Relaxed structures: amorphous As31Se52Te17

A learned potential made each cell by melting and quenching, and DFT then relaxed it at 0 K.

A cell of the glass, with its volume free (As30Se51Te17), relaxed in r2SCAN+rVV10:
98
Lattice="14.4028 0 0 0 14.4028 0 0 0 14.4028" pbc="T T T"
Te 12.417 8.177 0.094
Se 6.775 8.891 0.098
As 9.741 13.586 0.405
Se 9.453 11.23 0.621
As 8.729 4.042 0.901
Te 5.676 6.836 1.095
Se 2.094 6.955 1.316
Se 3.921 3.486 1.5
Se 9.477 6.27 1.459
As 0.985 4.807 1.732
Se 2.519 10.193 1.719
As 1.424 1.487 1.813
As 11.608 11.283 1.834
As 3.352 12.433 1.795
Se 7.94 14.338 1.804
Se 0.303 13.736 1.935
Te 11.201 2.497 2.104
Se 13.267 5.971 2.355
Se 5.587 11.656 2.392
As 0.214 8.02 2.476
Te 3.828 1.199 2.921
Se 7.522 3.33 2.892
As 4.641 9.486 2.877
Te 7.828 9.154 3.254
Se 11.392 9.346 3.258
As 9.005 1.479 3.368
As 8.288 6.495 3.551
Se 10.94 12.748 3.654
Se 1.806 4.414 3.948
Se 0.082 11.14 4.223
Se 3.066 13.121 4.164
Se 12.564 2.206 4.29
As 0.629 13.465 4.313
Se 10.49 6.306 4.56
Se 0.955 7.87 4.808
Se 4.863 6.124 4.965
As 10.919 10.825 5.139
As 0.107 5.633 5.168
Se 4.3 9.989 5.204
Se 6.761 0.298 5.278
Te 8.388 10.139 5.734
Se 2.196 1.912 5.947
As 10.941 2.826 5.958
As 3.788 7.866 6.291
As 6.812 6.366 6.372
Te 13.775 11.007 6.665
Se 10.193 13.686 6.681
As 10.097 6.249 6.93
As 8.223 0.795 6.969
Te 4.029 0.176 7.146
Se 11.906 4.63 7.281
Se 1.218 5.417 7.331
Te 0.529 2.965 7.523
Se 6.964 4.21 7.575
Se 11.475 8.089 7.612
Se 1.426 9.854 7.615
Te 11.788 0.994 7.679
Se 5.717 7.889 7.863
As 4.67 3.87 8.179
Se 5.734 12.509 8.202
Se 1.934 13.535 8.312
As 3.05 11.458 8.522
Se 7.321 14.052 8.946
Se 9.181 10.687 9.316
As 4.867 1.659 9.457
Se 8.604 6.948 9.605
Se 13.011 10.853 9.711
Te 9.403 2.173 9.802
As 10.402 8.502 9.776
Se 4.579 5.221 10.197
Se 1.495 7.588 10.153
As 2.309 4.476 10.427
As 3.581 8.812 10.366
As 11.284 4.775 10.531
Se 2.789 2.022 10.602
Te 11.788 13.044 10.55
Te 7.144 10.4 10.789
Se 2.786 11.058 10.875
Se 12.951 6.574 10.953
Se 12.875 3.04 11.189
Te 7.12 2.921 11.302
Se 14.123 13.777 11.288
As 13.898 10.09 11.799
Te 10.982 1.434 11.951
Te 7.76 7.95 12.04
As 1.573 7.258 12.594
Se 3.883 8.032 12.612
Se 11.692 9.821 12.729
Se 8.497 13.864 12.708
Se 1.902 4.862 12.771
Se 10.313 5.319 12.755
Se 14.383 12.215 12.997
As 12.624 5.838 13.233
As 7.36 1.431 13.583
As 3.863 2.55 13.638
Se 5.169 0.49 13.704
Te 6.66 4.93 13.731
Se 1.861 1.186 13.861

A cell of the glass, with its volume free (As32Se53Te17), relaxed in r2SCAN+rVV10:
102
Lattice="14.6139 0 0 0 14.6139 0 0 0 14.6139" pbc="T T T"
As 11.228 5.201 0.008
As 4.234 13.539 0.036
Se 8.473 2.985 0.277
Se 6.843 6.102 0.34
Se 0.424 11.559 0.294
Te 12.484 13.268 0.525
Se 5.713 12.06 1.215
Te 3.921 4.744 1.293
Se 10.486 0.166 1.404
Se 12.328 9.628 1.385
As 10.36 8.246 1.535
As 2.503 2.503 1.7
Te 7.073 1.549 1.836
Se 0.322 3.524 2.002
As 6.936 7.726 2.106
Se 1.437 14.337 2.06
As 0.946 5.844 2.425
As 9.507 11.722 2.396
Se 13.153 6.169 2.712
Te 4.411 8.144 2.793
As 4.032 11.805 2.949
Te 13.719 14.219 2.938
Se 0.836 9.009 3.285
Se 9.368 9.44 3.392
As 13.18 8.497 3.492
Se 7.865 12.839 3.775
Se 7.847 6.38 3.928
Se 3.337 2.481 3.979
As 6.339 4.456 3.976
As 5.588 10.209 4.045
Se 11.195 12.377 4.008
Se 7.803 2.542 4.07
Se 4.688 13.728 4.262
As 2.61 0.313 4.745
Se 1.817 5.342 4.678
Se 14.555 12.517 4.831
As 11.301 1.857 4.96
Se 11.088 4.288 4.97
Se 13.626 1.681 5.418
Te 2.168 7.711 5.61
As 9.462 12.896 5.604
As 13.318 4.587 5.882
Se 12.896 7.068 6.225
Se 4.622 10.037 6.245
Se 5.765 4.418 6.312
As 5.485 6.803 6.385
Te 9.108 10.389 6.484
Te 12.997 12.939 6.792
Se 3.705 0.92 6.938
Se 10.491 1.448 7.223
Te 9.117 6.043 7.178
As 4.226 12.263 7.186
Te 12.219 10.367 7.411
As 6.627 13.066 7.354
As 0.212 7.487 7.538
Se 3.518 6.791 7.769
Se 0.19 9.841 7.866
Se 7.2 7.541 7.954
As 1.699 1.332 8.122
As 12.634 1.813 8.249
Se 12.947 4.215 8.256
Se 7.611 11.16 8.425
As 7.436 3.348 9.269
Se 9.394 4.738 9.329
Se 6.408 14.341 9.34
Se 4.189 11.191 9.366
Se 2.919 2.874 9.511
Se 1.566 13.911 9.577
Se 12.393 7.433 10.193
As 10.275 11.596 10.242
Se 5.801 4.803 10.359
Se 11.626 1.995 10.499
Se 9.532 9.318 10.456
As 0.935 3.567 10.671
Te 1.273 6.217 10.813
As 5 13.004 10.815
As 0.334 0.619 11.133
Te 1.085 9.547 11.313
Te 12.427 14.352 11.31
Se 8.117 2.371 11.403
As 13.333 5.645 11.497
Se 12.305 11.042 11.52
Se 3.555 8.603 11.809
As 11.417 8.81 11.922
Se 9.022 12.642 12.132
Te 6.801 11.451 12.172
As 6.439 3.75 12.468
Se 9.799 5.719 12.681
Se 4.616 2.131 12.784
As 1.256 12.385 12.781
Se 1.227 3.344 13.089
Te 6.142 0.103 13.232
Te 3.088 5.215 13.232
As 8.087 7.314 13.23
Se 1.331 0.169 13.259
Se 3.533 11.692 13.256
Te 14.4 9.249 13.747
Se 13.316 6.247 13.851
Se 3.356 7.815 13.937
As 10.174 1.445 14.015
Se 12.047 3.027 13.991
Se 9.089 9.219 14.339

A cell of the glass, with its volume free (As30Se51Te17), relaxed in r2SCAN+rVV10:
98
Lattice="14.3126 0 0 0 14.3126 0 0 0 14.3126" pbc="T T T"
Se 5.534 11.548 0.067
Se 12.357 6.447 0.182
Se 2.776 2.492 0.325
As 0.375 2.159 0.441
Se 6.932 6.606 0.356
Te 7.433 14.224 0.367
As 2.405 13.37 0.505
Te 2.954 4.942 0.906
Te 11.452 1.768 1.212
Se 7.299 10.419 1.176
Se 10.417 11.889 1.331
Te 0.912 8.304 1.468
Se 12.982 9.514 1.687
As 5.897 3.106 1.902
Se 5.737 0.712 2.145
Se 1.534 11.801 2.105
As 8.211 12.394 2.232
Se 9.961 7.799 2.417
Se 8.215 3.659 2.562
As 13.933 4.833 2.795
Se 4.317 7.134 2.82
Te 7.521 7.1 2.806
Te 12.055 12.926 2.991
Te 9.403 1.478 3.066
As 3.227 5.066 3.55
Se 11.717 4.464 3.677
Se 4.938 11.957 3.796
Se 0.654 2.987 3.951
Se 4.968 3.471 4.083
Te 12.821 10.473 4.092
As 0.966 13.103 4.054
As 11.181 6.762 4.216
Te 0.454 6.937 4.246
Se 2.822 0.357 4.373
As 3.405 8.686 4.501
Se 5.518 9.911 4.762
Se 8.661 13.138 5.553
Se 9.347 6.22 5.657
Se 1.835 11.589 5.744
As 3.855 12.945 5.723
Te 7.23 0.905 5.824
Se 8.659 9.786 5.75
Se 11.834 1.446 6.113
As 1.499 3.894 6.075
Se 14.276 5.635 6.51
Se 3.548 7.292 6.46
As 10.075 3.103 6.555
As 5.909 7.641 6.874
Se 12.964 12.636 6.888
As 7.636 11.544 7.071
As 10.441 9.573 7.383
As 10.988 6.395 7.46
Te 0.375 2.1 7.716
Se 8.41 1.924 7.837
Se 4.556 2.642 7.847
As 11.212 14.074 7.75
Se 6.541 5.541 7.873
Se 14.282 9.347 8.37
Te 3.813 10.585 8.486
Se 10.823 4.237 8.557
As 4.328 4.869 8.615
Se 9.396 11.291 8.733
Se 9.63 7.799 8.839
Se 5.743 8.972 8.898
As 13.405 11.51 9.056
Se 5.103 13.833 9.074
Se 1.426 3.2 9.743
Se 1.197 12.368 9.698
Te 12.64 0.582 9.909
Se 1.96 7.069 10.017
As 1.749 9.813 9.977
As 4.872 1.66 10.13
Se 7.865 13.024 10.82
Se 2.56 1.486 10.909
As 7.324 3.981 10.963
Se 12.786 6.044 11.108
Te 10.513 1.721 11.244
As 5.463 12.741 11.212
Te 4.737 4.654 11.31
As 11.588 9.164 11.355
Se 8.539 5.978 11.595
Se 11.097 11.578 11.608
Se 8.093 9.439 11.869
As 3.079 6.936 12.013
Se 4.383 8.966 12.087
Se 4.959 0.346 12.567
Se 13.641 9.424 12.61
As 8.822 11.617 12.551
Se 14.192 3.535 12.82
As 11.993 4.626 12.889
As 14.155 7.099 12.966
Se 2.473 11.614 13.122
Se 7.664 3.092 13.162
Te 9.951 8.372 13.292
Te 10.804 0.038 13.445
Se 0.407 14.274 13.736
As 8.749 5.184 13.882
As 3.735 9.888 14.253

A cell of the glass, with its volume free (As30Se51Te17), relaxed in r2SCAN+rVV10:
98
Lattice="14.5268 0 0 0 14.5268 0 0 0 14.5268" pbc="T T T"
Se 4.1 4.629 0.067
Te 10.855 8.093 0.163
Se 11.095 10.631 0.171
As 14.244 1.744 0.36
Se 2.109 1.462 0.658
Te 9.844 4.474 0.69
Se 7.264 4.99 0.752
Te 2.45 8.846 0.785
Se 11.727 13.871 0.767
Se 7.645 11.745 0.896
Te 0.028 7.663 1.382
Te 6.37 9.584 1.359
Se 5.883 1.091 1.841
Te 13.739 12.585 2.071
As 1.064 5.433 2.406
Te 8.436 8.218 2.562
As 1.719 0.802 2.904
Se 13.456 4.4 2.892
Se 3.182 13.321 2.876
Te 5.207 3.113 3.188
Se 6.743 13.932 3.288
Se 4.364 6.947 3.385
Te 3.766 9.488 4.022
Se 2.91 2.397 4.235
Te 1.238 11.094 4.169
Te 11.089 6.868 4.251
Se 13.468 13.757 4.294
Te 9.858 4.378 4.606
As 4.714 13.98 4.601
Se 1.205 6.144 4.728
Se 8.467 11.346 4.721
As 7.68 9.054 4.925
Se 13.97 9.445 4.979
As 11.908 12.165 5.229
As 13.809 4.832 5.304
As 10.66 1.199 5.748
Se 8.271 1.668 5.749
As 5.155 6.661 5.672
Se 0.095 2.577 5.835
Se 4.928 11.88 5.755
Se 9.574 7.975 6.03
Se 3.785 4.808 6.314
Se 3.856 8.58 6.488
As 13.561 11.03 6.746
Se 10.993 13.616 6.961
As 9.026 11.401 7.105
Te 10.403 4.608 7.347
Se 2.334 13.622 7.515
Se 11.295 2.228 7.823
As 4.718 13.294 7.752
Se 5.359 1.805 7.901
Se 7.202 4.682 8.019
Se 7.389 9.766 7.959
Se 11.874 9.857 7.978
As 7.702 2.33 8.053
Se 0.61 5.738 8.142
As 14.287 2.748 8.23
As 4.837 4.165 8.414
Se 1.102 9.094 8.418
Se 7.98 13.173 8.42
Se 13.977 0.358 8.749
Se 4.303 7.084 9.039
Se 2.07 2.607 9.086
Se 4.697 11.685 9.51
As 1.71 0.253 9.552
As 1.704 7.069 9.624
As 7.092 11.385 9.781
As 1.676 10.931 9.881
As 13.013 9.409 10.053
Se 7.763 7.413 10.225
Se 12.376 4.941 10.341
As 5.649 8.515 10.513
Se 13.986 11.58 10.588
Te 10.009 4.158 10.942
Se 10.843 9.726 11.086
Se 10.968 13.766 11.642
Se 6.504 4.213 11.656
Se 2.499 9.631 11.827
Se 7.494 14.032 11.796
Te 1.063 3.78 12.037
Se 12.897 6.562 12.019
As 10.714 7.55 12.093
As 3.097 12.703 12.139
Se 4.077 0.371 12.308
As 7.488 6.32 12.382
Te 3.026 5.624 12.506
Se 14.021 0.892 12.647
Se 5.519 7.704 12.785
Se 4.974 11.639 13.221
As 12.835 13.359 13.208
Te 10.2 2.608 13.252
As 9.313 13.56 13.33
As 9.013 11.068 13.537
As 0.969 10.293 13.587
As 5.864 13.85 13.584
As 6.107 3.383 13.879
Se 1.568 12.562 14.077
Se 14.148 4.045 14.205

A cell of the glass, with its volume free (As32Se53Te17), relaxed in r2SCAN+rVV10:
102
Lattice="14.5301 0 0 0 14.5301 0 0 0 14.5301" pbc="T T T"
As 5.177 13.289 0.044
Te 11.258 11.006 0.4
Se 6.021 3.826 0.72
As 8.523 13.885 0.836
Te 2.696 1.637 0.954
Se 13.385 7.304 0.96
As 12.034 0.018 1.156
As 13.244 4.895 1.246
Se 4.128 11.467 1.231
Se 5.42 7.617 1.423
Se 10.849 4.627 1.515
Te 8.366 11.375 1.596
Se 2.65 5.258 1.741
Se 9.132 7.807 1.7
Se 6.378 0.012 1.794
Te 0.153 12.169 1.871
As 4.146 3.437 2.24
Se 2.107 8.651 2.163
Se 13.571 1.385 2.469
Se 10.041 0.308 2.607
As 10.648 6.493 3.036
As 3.688 7.007 3.038
As 14.473 8.015 3.009
As 7.147 7.631 3.125
Se 7.248 5.251 3.315
Se 13.499 10.18 3.278
Te 10.3 11.919 4.038
As 12.325 2.508 4.172
As 2.518 11.335 4.223
Se 3.39 13.606 4.256
As 14.094 5.333 4.55
Se 9.155 5.472 4.679
Se 4.641 10.234 5.016
As 5.69 13.376 5.036
Se 5.852 1.28 5.105
Se 9.986 9.631 5.211
Se 14.429 3.061 5.251
Se 3.592 3.836 5.498
As 9.44 0.997 5.563
Se 1.387 6.468 5.639
Se 11.87 0.688 5.737
Se 8.86 13.133 5.84
Se 5.951 7.473 6.083
Te 12.098 6.175 6.166
Se 1.27 12.013 6.181
As 3.851 1.623 6.465
As 3.904 8.679 6.78
As 14.178 10.336 6.829
Se 12.393 11.978 7.038
Te 6.358 5.154 7.078
As 2.108 4.728 7.177
As 10.473 10.579 7.476
Se 5.688 13.32 7.497
Se 8.909 1.835 7.733
As 6.386 11.009 7.746
Te 12.913 4.958 8.46
Te 11.505 1.88 8.553
Se 4.633 2.419 8.61
As 8.471 5.644 8.631
Se 3.498 6.131 8.591
Se 11.643 8.849 8.739
Se 2.71 13.652 8.699
Se 4.502 9.933 8.762
Se 7.859 7.947 8.857
Se 0.524 10.453 9.081
Se 14.347 7.034 9.172
Te 0.056 2.119 9.429
Te 0.27 13.932 9.446
Se 9.349 12.405 9.709
Se 7.375 11.105 10.011
As 3.468 0.951 10.133
As 1.649 5.887 10.217
As 12.883 10.41 10.215
Se 7.419 4.56 10.52
Te 7.641 0.977 10.788
As 9.165 8.435 10.823
Se 10.768 2.7 10.95
Se 10.552 6.436 10.995
Te 5.432 13.932 11.094
Se 11.974 13.67 11.357
Se 2.162 7.787 11.578
Te 4.159 3.561 11.935
Se 13.472 8.838 11.884
As 9.74 13.091 12.027
Te 4.658 7.183 12.114
As 12.392 1.394 12.201
Se 2.646 11.848 12.166
As 8.827 5.39 12.324
Se 5.238 9.664 12.516
As 0.315 12.446 12.534
Se 10.289 10.744 12.626
Se 7.806 7.557 12.724
Se 7.793 2.083 13.12
As 1.986 2.521 13.056
Te 13.214 4.553 13.168
Se 1.198 4.78 13.277
As 5.487 2.081 13.734
Se 7.067 12.029 13.728
As 3.292 10.231 13.85
Se 10.96 1.552 14.143
Te 14.084 10.347 14.117
Se 0.346 14.078 14.259
